Relaxed point defects in CuSBaSrF3 (P4/nmm)

Each is one defect in a periodic cell, named by the atoms that it adds and removes. Nearby atoms may have rearranged, and its site needn't be the most stable one. Unless it was free, the lattice is the bulk crystal's, which may come from another functional.

F in place of one Sr atom (Ba16Cu16F49S16Sr15, charge -3), relaxed in r2SCAN:
112
Lattice="8.1907 8.1907 0 -8.1907 8.1907 0 0 0 14.8421" pbc="T T T"
Cu 3.036 9.214 0
Cu 7.102 9.211 0.005
S 0.998 1.02 1.212
S -3.069 9.212 1.239
S -3.105 5.125 1.257
S 0.987 5.14 1.254
S 5.085 5.109 1.255
S 0.989 9.211 1.268
S 5.067 9.213 1.26
S 0.988 13.282 1.254
Ba -1.028 3.056 2.917
Ba 3.033 3.056 2.935
Ba -5.158 7.181 2.939
Ba -1.079 7.171 2.891
Ba 3.045 7.157 2.862
Ba 7.159 7.177 2.915
Ba -1.079 11.256 2.891
Ba 3.046 11.271 2.863
F -4.905 9.217 4.339
F 0.993 3.282 4.369
F 6.953 9.21 4.36
F 0.988 15.145 4.369
F -1.076 5.14 4.506
F 3.055 5.161 4.503
F -3.077 7.136 4.512
F 1.001 7.168 4.482
F 5.064 7.162 4.489
F -1.056 9.215 4.479
F 3.065 9.215 4.474
F -3.079 11.294 4.511
F 1.002 11.264 4.483
F 5.067 11.268 4.49
F -1.077 13.289 4.507
F 3.058 13.269 4.505
Sr -3.106 5.091 5.942
Sr 5.082 5.147 5.941
Sr 1.022 9.215 5.915
Sr 0.985 5.085 5.984
Sr 5.157 9.214 5.963
Sr 0.983 13.345 5.986
Sr -3.194 9.213 6.076
F -3.132 7.062 7.311
F -5.244 9.211 7.343
F -0.953 9.212 7.263
F -3.135 11.365 7.309
F -1.098 5.167 7.402
F 3.065 5.155 7.384
F 0.982 7.188 7.39
F 5.069 7.153 7.388
F 3.049 9.217 7.375
F 0.981 11.243 7.389
F 5.072 11.278 7.388
F -1.102 13.261 7.402
F 3.067 13.275 7.383
F 0.998 3.338 7.596
F 6.923 9.211 7.573
F 0.992 15.093 7.595
Sr -1.022 3.061 8.816
Sr 3.027 7.153 8.811
Sr 7.166 7.174 8.817
Sr -5.132 7.278 8.78
Sr -1.174 7.27 8.811
Sr -5.13 11.148 8.781
Sr -1.176 11.156 8.811
Sr 3.028 11.278 8.812
F -3.009 9.214 8.91
F -1.066 5.134 10.283
F 3.03 5.137 10.28
F -3.134 7.003 10.346
F 0.994 7.178 10.269
F 5.077 7.187 10.282
F 3.062 9.215 10.27
F 5.079 11.242 10.28
F 0.993 11.251 10.268
F -3.134 11.422 10.346
F -1.067 13.295 10.284
F 3.03 13.295 10.279
F 0.977 3.052 10.369
F -5.302 9.212 10.369
F -0.878 9.213 10.374
F 7.134 9.216 10.364
F 0.977 15.379 10.37
Ba -3.105 9.214 11.686
Ba -3.111 5.063 11.933
Ba 0.982 5.124 11.875
Ba 5.079 5.167 11.934
Ba 1.059 9.215 11.944
Ba 5.092 9.216 11.919
Ba 0.983 13.299 11.876
Ba 0.953 1.025 11.996
S -1.06 3.079 13.544
S 3.047 3.073 13.501
S -5.144 7.16 13.501
S -1.056 7.165 13.481
S 3.034 7.163 13.541
S 7.129 7.153 13.543
S -1.054 11.257 13.483
S 3.036 11.262 13.539
Cu -3.102 7.202 14.747
Cu -3.104 11.221 14.745
Cu 1.026 3.105 14.836
Cu 3.034 5.078 14.838
Cu -5.154 5.154 14.837
Cu -1.06 5.153 14.835
Cu 0.947 7.173 14.832
Cu 5.095 7.165 14.834
Cu -5.09 9.212 14.829
Cu -1.061 9.21 14.766
Cu 0.954 11.245 14.831
Cu 5.094 11.26 14.834
Cu -1.057 13.272 14.836
Cu 1.024 15.315 14.836

F in place of one Cu atom (Ba16Cu15F49S16Sr16, charge -2), relaxed in r2SCAN:
112
Lattice="8.1907 8.1907 0 -8.1907 8.1907 0 0 0 14.8421" pbc="T T T"
Cu 1.029 7.187 0.041
Cu 5.097 7.187 0.03
Cu -0.963 9.21 0.008
Cu 3.069 9.214 0.036
Cu 7.143 9.211 0.002
Cu 1.028 11.243 0.043
Cu 5.098 11.243 0.031
Cu -1.013 5.146 0.101
Cu 3.048 5.512 0.083
Cu 3.054 12.913 0.078
Cu -1.014 13.283 0.101
S -2.948 9.215 1.315
S 1.049 9.215 1.332
S 5.098 9.215 1.331
S 0.918 1.02 1.372
S -3.023 5.037 1.39
S 0.982 5.239 1.415
S 5.166 5.201 1.388
S 0.983 13.192 1.413
Ba 3.068 3.067 2.72
Ba -5.122 7.171 2.72
Ba -1.011 3.073 2.896
Ba -1.036 7.182 2.917
Ba -1.036 11.247 2.915
Ba 3.067 11.248 2.95
Ba -1.011 15.354 2.898
Ba 3.066 7.181 2.95
F -5.123 9.215 4.441
F 1.056 3.077 4.517
F -5.123 5.146 4.527
F 3.066 5.093 4.526
F -7.134 7.16 4.517
F -3.117 7.169 4.522
F -3.117 11.265 4.521
F -3.063 3.064 4.581
F -1.029 5.121 4.575
F 1.015 7.185 4.597
F 5.127 7.176 4.581
F -1.024 9.217 4.59
F 3.065 9.215 4.615
F 7.156 9.214 4.56
F 1.016 11.246 4.596
F -1.028 13.308 4.575
Sr -7.147 9.215 5.919
Sr -3.108 9.216 5.933
Sr -3.088 5.136 5.956
Sr 1.028 5.109 5.958
Sr 5.103 5.104 5.956
Sr 1.007 9.215 6.022
Sr 5.126 9.215 6.002
Sr 1.029 13.321 5.959
F -1.008 1.025 7.399
F -3.085 3.086 7.429
F 1.018 3.07 7.404
F -1.033 5.127 7.413
F 3.066 5.124 7.416
F -7.171 7.171 7.404
F -3.079 7.172 7.412
F 1.018 7.155 7.444
F 5.108 7.156 7.429
F -5.129 9.217 7.359
F -1.053 9.217 7.423
F -3.08 11.262 7.413
F 1.018 11.276 7.443
F -1.031 13.305 7.414
F 3.067 13.308 7.417
F 3.069 9.216 7.453
Sr -1.037 3.096 8.851
Sr 3.066 3.072 8.858
Sr -5.124 7.17 8.858
Sr -1.038 7.158 8.878
Sr 3.065 7.155 8.888
Sr -1.039 11.273 8.878
Sr 3.063 11.275 8.889
Sr -1.034 15.337 8.852
F -5.138 9.217 10.177
F -0.998 9.214 10.248
F 7.068 9.218 10.19
F -3.081 3.093 10.306
F 1.003 3.109 10.277
F -5.125 5.13 10.308
F -1.034 5.121 10.315
F 3.066 5.11 10.307
F 5.113 7.149 10.307
F -3.082 7.155 10.308
F 1.02 7.152 10.309
F 3.064 9.215 10.299
F -3.082 11.276 10.307
F 1.016 11.277 10.309
F -1.032 13.312 10.315
F 1.006 15.323 10.278
Ba 0.931 1.024 11.861
Ba 0.997 9.214 11.948
Ba 5.123 9.216 11.946
Ba -3.092 5.125 12.009
Ba 1.036 5.114 12.014
Ba 5.099 5.113 12.01
Ba -3.065 9.215 11.977
Ba 1.037 13.315 12.014
F -5.198 9.212 12.965
S 3.074 7.301 13.489
S 3.073 11.126 13.488
S -1.03 3.088 13.585
S -1.007 7.149 13.561
S -1.006 11.279 13.562
S -1.028 15.339 13.585
S 3.069 3.534 13.86
S -5.118 6.7 13.858
Cu 1.064 2.796 14.724
Cu -7.126 7.422 14.729
Cu -3.054 7.239 14.826
Cu -3.055 11.188 14.826

S in place of one F atom (Ba16Cu16F47S17Sr16, charge -1), loosely relaxed in r2SCAN:
112
Lattice="8.1907 8.1907 0 -8.1907 8.1907 0 0 0 14.8421" pbc="T T T"
Cu -5.112 9.222 0.02
Cu -0.995 9.214 -0.001
S 0.994 1.02 1.208
S -3.048 5.083 1.241
S 1.002 5.151 1.241
S 5.142 5.151 1.242
S -3.037 9.212 1.212
S 1 13.272 1.244
S 1.036 9.212 1.281
S 5.109 9.212 1.281
Ba 3.071 3.222 2.833
Ba -5.118 7.014 2.829
Ba -1.011 3.065 2.901
Ba -1.036 7.168 2.9
Ba 3.072 7.179 2.889
Ba 3.072 11.247 2.888
Ba -1.037 11.255 2.903
Ba -1.012 15.361 2.902
F 0.91 3.19 4.54
F -1.023 5.117 4.533
F -2.957 7.046 4.537
F 1.028 7.176 4.529
F 5.115 7.177 4.529
S -5.121 9.211 4.479
F 3.071 9.214 4.53
F 1.028 11.25 4.528
F 5.116 11.251 4.528
F -2.96 11.377 4.542
F -1.025 13.308 4.533
F 0.911 15.238 4.538
F 3.07 5.191 4.563
F -0.985 9.211 4.552
F 7.127 9.215 4.553
F 3.072 13.235 4.561
Sr -3.069 5.12 5.98
Sr 1.02 5.118 5.981
Sr 1.041 9.213 5.977
Sr 5.101 9.215 5.977
Sr -3.069 13.308 5.981
Sr 1.02 13.311 5.98
Sr 0.915 1.026 6.064
Sr -2.963 9.213 6.061
F -5.12 5.124 7.434
F -1.025 5.12 7.436
F 3.072 5.114 7.435
F 1.032 7.166 7.423
F 5.111 7.168 7.423
F 3.071 9.214 7.419
F 1.031 11.261 7.422
F 5.11 11.263 7.423
F -1.024 13.309 7.436
F 0.99 3.088 7.463
F -3.041 7.152 7.461
F -0.928 9.213 7.489
F 7.069 9.216 7.491
F -3.041 11.273 7.462
F 0.99 15.345 7.462
F -5.124 9.215 7.593
Sr -1.038 3.082 8.884
Sr -5.12 7.172 8.873
Sr -1.012 7.157 8.882
Sr 3.071 7.159 8.855
Sr 7.154 7.158 8.883
Sr -5.12 11.257 8.874
Sr -1.012 11.271 8.882
Sr 3.071 11.269 8.854
F -1.021 1.024 10.317
F 1.018 3.069 10.317
F -1.025 5.119 10.312
F 3.071 5.127 10.307
F -3.067 7.168 10.315
F 1.033 7.161 10.298
F 5.109 7.162 10.298
F -1.026 9.214 10.316
F 3.071 9.214 10.284
F -3.066 11.26 10.316
F 1.034 11.266 10.298
F 5.108 11.267 10.299
F -1.024 13.309 10.311
F 3.071 13.302 10.306
F 1.019 15.359 10.316
F -5.12 9.214 10.374
Ba -3.077 5.122 11.946
Ba 1.027 5.116 11.945
Ba 5.115 5.116 11.945
Ba 1.026 9.213 11.93
Ba 5.116 9.214 11.93
Ba 1.028 13.312 11.945
Ba 1.022 1.022 11.967
Ba -3.069 9.213 11.964
S -1.038 3.072 13.496
S 3.072 3.092 13.538
S -5.121 7.144 13.541
S -1.011 7.163 13.498
S 3.071 7.178 13.518
S 7.152 7.162 13.497
S 3.071 11.248 13.521
S -1.011 11.263 13.496
Cu 1.003 3.08 14.818
Cu -1.021 5.114 14.827
Cu 3.073 5.158 14.819
Cu -3.05 7.154 14.816
Cu 1.014 7.194 14.82
Cu 5.127 7.193 14.82
Cu 3.075 9.211 14.833
Cu 7.139 9.213 14.841
Cu 1.012 11.23 14.823
Cu 5.128 11.23 14.823
Cu -3.051 11.27 14.818
Cu -1.025 13.303 14.827
Cu 3.069 13.271 14.817
Cu 0.998 15.338 14.819

S in place of one Ba atom (Ba15Cu16F48S17Sr16, charge -2), relaxed in r2SCAN:
112
Lattice="8.1907 8.1907 0 -8.1907 8.1907 0 0 0 14.8421" pbc="T T T"
Cu 3.114 5.247 0.006
Cu -1.055 5.306 0.005
Cu -2.899 7.222 0.002
Cu 0.971 7.18 -0.001
Cu 4.676 7.364 0.042
Cu -1.016 9.153 -0.001
Cu 2.966 9.255 0.002
Cu 1.13 11.156 0.005
Cu 4.953 11.248 0.002
Cu 3.084 13.153 0.025
Cu 1.416 3.318 0.184
Cu -4.837 9.632 0.188
S 1.124 1.139 1.302
S 0.975 9.172 1.341
S -3.082 5.106 1.385
S 5.007 5.089 1.417
S 0.976 5.191 1.364
S -3.004 9.176 1.393
S 4.949 9.256 1.362
S 1.083 13.144 1.375
Ba 7.146 7.156 2.7
Ba -1.057 3.063 2.787
Ba -5.125 7.14 2.791
Ba -1.052 7.145 2.939
Ba 3.032 7.186 2.948
Ba -1.016 11.239 2.924
Ba 3.057 11.242 2.945
Ba 3.098 3.111 2.992
F 7.153 9.188 4.413
F 0.993 15.349 4.411
F -3.052 3.059 4.538
F 0.986 3.089 4.484
F -5.133 5.138 4.536
F -1.034 5.084 4.534
F -3.108 7.16 4.538
F 5.143 7.162 4.501
F -5.109 9.186 4.486
F -1.038 13.341 4.494
F 3.062 5.145 4.608
F 0.992 7.172 4.59
F -1.026 9.2 4.575
F 3.045 9.205 4.607
F 1.002 11.242 4.592
F -3.05 11.266 4.596
Sr 1.001 1.007 5.877
Sr 1.002 13.331 5.944
Sr -3.086 5.109 5.963
Sr 1 5.11 5.992
Sr 5.135 5.143 5.992
Sr -3.085 9.201 5.985
Sr 1.008 9.214 6.031
Sr 5.137 9.199 5.951
F -1.011 1.017 7.301
F 1.017 3.046 7.314
F -7.179 7.183 7.296
F -5.148 9.215 7.311
F -1.04 5.132 7.399
F 3.068 5.127 7.421
F -3.064 7.159 7.396
F 1.019 7.162 7.442
F 5.115 7.172 7.417
F -1.038 9.22 7.442
F 3.073 9.205 7.433
F -3.07 11.266 7.418
F 1.007 11.273 7.432
F 5.1 11.252 7.39
F -1.024 13.312 7.416
F 3.055 13.295 7.386
Sr -1.011 3.043 8.83
Sr -5.153 7.187 8.824
Sr 3.03 3.036 8.854
Sr -1.04 7.159 8.877
Sr 3.081 7.154 8.893
Sr 7.202 7.207 8.873
Sr -1.045 11.282 8.893
Sr 3.069 11.264 8.868
F 1.004 3.18 10.124
F -5.019 9.2 10.123
F 6.983 9.24 10.098
F 1.046 15.179 10.094
F -5.105 5.106 10.271
F -1.054 5.116 10.262
F 3.082 5.11 10.302
F -3.083 7.146 10.261
F 1.012 7.122 10.301
F 5.12 7.151 10.321
F -1.08 9.215 10.302
F 3.092 9.21 10.306
F -3.088 11.283 10.304
F 1.012 11.292 10.306
F 5.099 11.279 10.276
F -1.043 13.316 10.331
Ba 0.986 4.952 11.906
Ba -3.082 5.119 11.903
Ba 5.105 5.12 11.938
Ba -3.25 9.186 11.908
Ba 0.998 9.199 11.896
Ba 5.238 9.253 11.933
Ba 1.069 13.439 11.929
S -0.252 16.125 12.92
S 3.143 3.148 13.533
S 2.923 7.141 13.453
S -0.997 7.193 13.462
S -1.077 11.115 13.494
S 3.019 11.207 13.457
S -1.243 3.33 13.616
S -4.863 6.95 13.623
S -1.446 14.929 14.177
Cu -0.163 1.578 14.261
Cu -6.595 8.035 14.313
Cu -2.984 11.47 14.826
Cu -0.729 12.89 14.833

S in place of one Ba atom (Ba15Cu16F48S17Sr16, charge -4), loosely relaxed in r2SCAN:
112
Lattice="8.1907 8.1907 0 -8.1907 8.1907 0 0 0 14.8421" pbc="T T T"
Cu -0.906 5.272 0.05
Cu 0.984 7.216 0.024
Cu -1.035 9.213 0.037
Cu 2.956 9.213 0.025
Cu 4.85 11.134 0.048
Cu 0.988 11.212 0.027
Cu 2.972 5.381 0.149
Cu -2.798 7.148 0.141
Cu 4.858 7.278 0.065
Cu -2.793 11.279 0.137
Cu -0.9 13.158 0.053
Cu -5.162 9.172 0.197
Cu 2.98 13.051 0.162
S -7.099 9.21 1.448
S -3.059 9.215 1.364
S 0.939 9.213 1.388
S 5.063 5.086 1.484
S -3.132 5.156 1.484
S 0.997 5.305 1.455
S 4.87 9.213 1.46
S 0.999 13.124 1.457
Ba -1.039 3.058 2.679
Ba 7.153 7.179 2.685
Ba 3.013 3.109 2.817
Ba -5.177 7.126 2.83
Ba -1.056 7.169 2.981
Ba 3.025 7.186 2.986
Ba 3.026 11.241 2.988
Ba -1.055 11.262 2.981
F 7.125 9.216 4.404
F -3.056 3.071 4.548
F 0.97 3.119 4.463
F 5.133 7.17 4.549
F -5.11 9.217 4.472
F 0.969 15.313 4.471
F -1.046 5.092 4.555
F 3.034 5.116 4.605
F -3.13 7.176 4.591
F -3.133 11.257 4.587
F -1.044 13.34 4.556
F 3.036 13.313 4.609
F 0.98 7.2 4.66
F -1.043 9.217 4.65
F 3.014 9.216 4.67
F 0.98 11.234 4.661
Sr 0.999 1.026 5.824
Sr -3.091 5.111 5.967
Sr 0.991 5.105 5.99
Sr 5.099 5.129 5.965
Sr -3.125 9.217 5.998
Sr 5.135 9.215 5.954
Sr 0.992 13.326 5.995
Sr 0.998 9.215 6.101
F -0.995 1.024 7.229
F 1.014 3.04 7.282
F -7.175 7.202 7.286
F -5.173 9.216 7.318
F 3.061 5.143 7.44
F -1.06 5.159 7.419
F -3.076 7.164 7.436
F 5.08 7.161 7.407
F -3.076 11.271 7.434
F 5.08 11.271 7.408
F -1.059 13.274 7.419
F 3.063 13.29 7.445
F 1.005 7.161 7.503
F -1.065 9.216 7.497
F 3.07 9.215 7.495
F 1.006 11.272 7.504
Sr -1.036 3.074 8.811
Sr 7.158 7.164 8.811
Sr 3.043 3.071 8.866
Sr -5.147 7.173 8.87
Sr -1.069 7.157 8.945
Sr -1.07 11.274 8.943
Sr 3.09 7.157 8.955
Sr 3.09 11.268 8.956
F 6.618 9.213 9.799
F 0.993 3.474 9.953
F 0.995 14.969 9.966
F -4.88 9.221 10.059
F -3.077 3.133 10.346
F -1.097 5.136 10.335
F 1.001 7.132 10.34
F 5.118 7.102 10.343
F 1.001 11.292 10.337
F -1.093 13.294 10.332
F -5.094 5.104 10.383
F 3.098 5.133 10.383
F -3.094 7.132 10.368
F -1.097 9.217 10.359
F 3.119 9.21 10.37
F -3.095 11.304 10.367
S 0.496 1.046 11.917
Ba 1.02 9.211 11.948
Ba 0.973 4.983 11.98
Ba -3.262 9.218 11.999
Ba 5.409 9.211 12.017
Ba 0.97 13.431 11.977
Ba -3.065 5.072 12.054
Ba 5.128 5.169 12.052
Cu -6.424 8.028 13.115
Cu 1.764 2.205 13.175
S -1.002 7.215 13.504
S 2.973 7.223 13.51
S -0.997 11.211 13.503
S 2.968 11.21 13.51
S 3.365 3.385 13.847
S -4.839 6.86 13.844
S -1.273 3.215 13.932
S 6.923 7.019 13.925
Cu -0.101 1.009 14.335

S in place of one Ba atom (Ba15Cu16F48S17Sr16, charge -3, atomic moments summing to 0.8 μB), loosely relaxed in r2SCAN:
112
Lattice="8.1907 8.1907 0 -8.1907 8.1907 0 0 0 14.8421" pbc="T T T"
Cu 1.003 7.215 0.006
Cu -1.03 9.213 0.025
Cu 2.968 9.217 0.021
Cu 1.005 11.215 0.007
Cu -0.911 5.251 0.089
Cu 2.967 5.371 0.104
Cu -2.796 7.157 0.129
Cu 4.874 7.243 0.093
Cu 4.863 11.174 0.092
Cu -2.797 11.265 0.124
Cu 2.968 13.065 0.107
Cu -0.916 13.18 0.092
Cu -5.133 9.143 0.204
S -3.116 5.137 1.442
S 5.084 5.108 1.442
S 1.014 5.3 1.435
S -7.126 9.211 1.384
S -3.066 9.215 1.353
S 0.944 9.216 1.365
S 1.013 13.132 1.435
S 4.876 9.212 1.452
Ba -1.032 3.064 2.721
Ba 7.159 7.175 2.727
Ba 3.014 3.108 2.814
Ba -5.177 7.124 2.834
Ba -1.045 7.168 2.978
Ba 3.023 7.187 2.987
Ba 3.022 11.241 2.989
Ba -1.045 11.262 2.978
F 7.136 9.217 4.417
F -3.055 3.072 4.544
F 0.983 3.109 4.466
F -1.043 5.091 4.549
F 5.135 7.169 4.545
F -5.116 9.217 4.464
F -1.041 13.34 4.55
F 0.981 15.323 4.476
F 3.041 5.111 4.59
F -3.127 7.171 4.574
F -1.043 9.218 4.636
F -3.129 11.26 4.568
F 3.042 13.315 4.598
F 0.982 7.197 4.651
F 3.017 9.216 4.662
F 0.981 11.237 4.653
Sr 1.005 1.026 5.849
Sr -3.089 5.114 5.973
Sr 0.997 5.104 5.989
Sr 5.1 5.126 5.97
Sr -3.124 9.216 5.991
Sr 5.132 9.215 5.959
Sr 0.997 13.326 5.995
Sr 0.998 9.215 6.094
F -0.999 1.024 7.244
F 1.015 3.046 7.302
F -7.173 7.196 7.306
F -5.163 9.216 7.337
F 3.06 5.136 7.441
F -1.054 5.153 7.42
F -3.079 7.166 7.437
F 5.082 7.162 7.41
F -3.079 11.267 7.434
F 5.083 11.269 7.411
F -1.054 13.279 7.419
F 3.061 13.296 7.447
F 1.004 7.158 7.498
F -1.065 9.215 7.491
F 3.069 9.215 7.491
F 1.005 11.273 7.499
Sr -1.03 3.068 8.815
Sr 7.162 7.171 8.814
Sr 3.038 3.06 8.875
Sr -5.153 7.181 8.879
Sr -1.067 7.156 8.936
Sr 3.082 7.155 8.94
Sr -1.068 11.272 8.932
Sr 3.083 11.272 8.941
F 6.68 9.214 9.854
F 0.993 3.378 10.023
F 0.993 15.063 10.033
F -4.971 9.217 10.135
F -3.084 3.127 10.341
F -1.079 5.128 10.332
F 1.002 7.135 10.342
F 5.11 7.111 10.337
F 1.001 11.289 10.338
F -1.077 13.301 10.326
F -5.099 5.11 10.382
F 3.092 5.126 10.379
F -3.094 7.137 10.367
F -1.095 9.217 10.359
F 3.104 9.212 10.364
F -3.095 11.297 10.363
Ba 1.011 9.212 11.945
Ba 0.986 5.003 11.963
Ba -3.055 5.074 12.03
Ba 5.136 5.167 12.025
Ba -3.241 9.219 11.982
Ba 5.309 9.214 11.982
Ba 0.981 13.412 11.959
S 0.406 1.05 12.057
Cu 1.745 2.217 13.23
Cu -6.445 8.018 13.155
S -0.992 7.197 13.507
S 3.002 7.23 13.498
S -0.989 11.233 13.507
S 2.999 11.206 13.497
S 3.378 3.38 13.813
S -4.823 6.872 13.811
S -1.258 3.191 13.941
S 6.941 7.042 13.925
Cu -0.258 1.009 14.297

S in place of one Sr atom (Ba16Cu16F48S17Sr15, charge -2), loosely relaxed in r2SCAN:
112
Lattice="8.1907 8.1907 0 -8.1907 8.1907 0 0 0 14.8421" pbc="T T T"
Cu -0.985 5.128 0.002
Cu 3.101 5.158 0.001
Cu -5.069 9.246 0.003
Cu 7.14 9.207 0.001
Cu 1.001 15.317 0
S -7.155 9.205 1.23
S -2.997 9.236 1.221
S 1.041 13.244 1.171
S -3.023 5.106 1.262
S 1.05 5.143 1.263
S 5.14 5.144 1.289
S 1.066 9.212 1.287
S 5.13 9.224 1.299
Ba -5.006 7.163 2.832
Ba -0.982 3.082 2.916
Ba -0.986 7.174 2.886
Ba 3.085 7.174 2.914
Ba -5.114 11.239 2.927
Ba -1.006 11.278 2.877
Ba 3.097 11.28 2.92
Ba 7.181 7.186 2.971
F 1.127 14.715 3.949
F -4.91 9.175 4.336
F 1.037 3.265 4.366
F -3.033 3.035 4.523
F -5.003 5.075 4.54
F -1.031 5.146 4.511
F 3.105 5.146 4.526
F -2.993 7.173 4.514
F 1.033 7.17 4.533
F 5.099 7.209 4.535
F -1.013 9.227 4.505
F 3.067 9.226 4.549
F -3.042 11.27 4.514
F 1.029 11.282 4.52
F -1.088 13.256 4.521
F -1.064 1.088 4.627
Sr 1.004 13.39 5.928
Sr 1.025 5.054 5.988
Sr -3.049 5.165 5.954
Sr -3.125 9.226 5.963
Sr 1.002 9.229 5.964
Sr -3.067 13.301 5.966
S -0.025 0.151 6.1
Sr 5.103 9.206 6.103
F -3.136 3.24 7.346
F -1.044 5.148 7.418
F 3.064 5.111 7.411
F -5.175 5.196 7.411
F 5.009 7.031 7.391
F -3.05 7.155 7.414
F 1.016 7.174 7.407
F -1.028 9.223 7.408
F 2.993 9.234 7.412
F -3.046 11.3 7.406
F 1.02 11.289 7.39
F -1.005 13.325 7.429
F -7.207 7.222 7.486
F 0.972 3.256 7.592
F -4.901 9.223 7.572
F 5.843 9.264 8.398
Sr 3.027 3.052 8.826
Sr -1.026 7.167 8.837
Sr 3.07 7.172 8.84
Sr 7.078 7.241 8.844
Sr -1.027 11.287 8.833
Sr 3.097 11.29 8.821
Sr -1.044 3.046 8.865
Sr -5.115 7.224 8.851
F -3.093 3.149 10.328
F -5.113 5.142 10.299
F -1.021 5.127 10.302
F 3.067 5.126 10.301
F 5.082 7.129 10.333
F -7.164 7.175 10.301
F -3.062 7.186 10.301
F 1.02 7.172 10.295
F -1.012 9.224 10.284
F 3.051 9.234 10.282
F -3.067 11.264 10.292
F 1.029 11.283 10.28
F -1.031 13.331 10.295
F 1.029 3.062 10.385
F -5.107 9.221 10.378
F -0.882 1.026 10.469
Ba 5.147 9.235 11.85
Ba -3.064 5.148 11.944
Ba 1.033 5.121 11.934
Ba -3.042 9.233 11.941
Ba 1.037 9.231 11.916
Ba -3.072 13.299 11.931
Ba 1.03 13.331 11.922
Ba -7.105 9.208 12.016
S -1.014 3.086 13.537
S -0.983 7.185 13.511
S 3.093 7.191 13.524
S 7.159 7.173 13.512
S -0.999 11.265 13.492
S 3.11 11.25 13.486
S -5.074 7.165 13.562
S -5.086 11.292 13.55
Cu 1.037 3.093 14.84
Cu -5.076 5.082 14.832
Cu -2.988 7.161 14.812
Cu 1.053 7.184 14.83
Cu 5.14 7.198 14.835
Cu -0.937 9.248 14.838
Cu 3.107 9.238 14.838
Cu 1.074 11.215 14.797
Cu 5.121 11.237 14.827
Cu -3.023 11.314 14.827
Cu -1.041 13.342 14.839

S in place of one Sr atom (Ba16Cu16F48S17Sr15, charge -4), loosely relaxed in r2SCAN:
112
Lattice="8.1907 8.1907 0 -8.1907 8.1907 0 0 0 14.8421" pbc="T T T"
Cu -5.04 9.218 0.002
Cu 7.081 9.213 0.008
Cu 0.995 15.276 -0.001
S 1.058 5.181 1.237
S -7.159 9.219 1.175
S 5.069 9.218 1.22
S 1.056 13.254 1.235
S -3.046 5.126 1.258
S -3.014 9.218 1.261
S 1.049 9.22 1.252
S -3.046 13.311 1.258
Ba -1.003 3.104 2.905
Ba -5.123 7.176 2.896
Ba -0.989 7.176 2.861
Ba 3.122 7.184 2.903
Ba -5.12 11.259 2.892
Ba -0.988 11.262 2.868
Ba 3.12 11.255 2.909
Ba -1.005 15.334 2.909
F 6.697 9.221 4.068
F 1.049 3.323 4.325
F -4.901 9.22 4.329
F 1.044 15.106 4.318
F -3.076 3.144 4.49
F -5.095 5.111 4.476
F 3.098 5.136 4.469
F -1.01 5.184 4.469
F 5.114 7.101 4.496
F -3.025 7.169 4.457
F 1.046 7.168 4.477
F -1.002 9.215 4.47
F 3.103 9.216 4.466
F -3.026 11.26 4.459
F 1.044 11.272 4.487
F -1.013 13.254 4.474
Sr -3.047 5.149 5.916
Sr 1.053 9.217 5.919
Sr -3.057 13.281 5.916
Sr 1.032 5.082 6
Sr -3.106 9.215 5.959
Sr 1.022 13.367 6.018
Sr 5.333 9.205 6.093
S -0.079 0.959 7.01
F -3 3.178 7.306
F -4.992 5.08 7.329
F -1.099 5.217 7.314
F 3.188 5.168 7.34
F 5.174 7.049 7.319
F 3.038 9.215 7.264
F -1.118 13.207 7.31
F -3.058 7.165 7.384
F 1.07 7.202 7.376
F -0.995 9.214 7.366
F 1.071 11.224 7.373
F -3.054 11.263 7.384
F -4.834 9.217 7.591
F 1.014 3.974 8.076
F 1.005 14.31 8.191
Sr -1.019 2.952 8.839
Sr 3.026 3.044 8.833
Sr -0.997 7.132 8.789
Sr -5.189 7.196 8.828
Sr 3.218 7.241 8.776
Sr 3.221 11.2 8.768
Sr -0.989 11.298 8.789
Sr 7.159 7.236 8.863
F 5.187 9.217 8.861
F -5.07 5.108 10.285
F 3.111 5.13 10.285
F -1.016 5.151 10.305
F -3.056 7.188 10.277
F 1.05 7.183 10.252
F -1.025 9.214 10.259
F 2.94 9.22 10.309
F -3.047 11.243 10.282
F 1.054 11.244 10.25
F -1.028 13.261 10.324
F -3.057 3.222 10.368
F 5.121 7.02 10.38
F -5.109 9.214 10.399
F -0.875 1.017 10.49
F 1.076 3.002 10.504
F -7.111 7.248 10.52
Ba 5.123 9.22 11.676
Ba 1.051 5.128 11.832
Ba 1.054 13.305 11.822
Ba -3.053 5.171 11.914
Ba -3.062 9.216 11.89
Ba 0.999 9.217 11.885
Ba -3.06 13.259 11.924
Ba -7.12 9.22 12.075
S -1.033 3.1 13.523
S -1 7.183 13.517
S 3.083 7.178 13.456
S -1 11.255 13.513
S 3.082 11.26 13.457
S -1.035 15.335 13.522
S -5.084 7.149 13.567
S -5.085 11.289 13.567
Cu 0.998 3.158 14.839
Cu -0.999 5.124 14.832
Cu 3.109 5.187 14.84
Cu -3.047 7.177 14.83
Cu 1.076 7.207 14.76
Cu 5.109 7.202 14.751
Cu -0.993 9.225 14.832
Cu 3.086 9.218 14.761
Cu 1.071 11.23 14.756
Cu 5.106 11.233 14.75
Cu -3.042 11.257 14.832
Cu -0.999 13.312 14.835
Cu 3.11 13.257 14.839
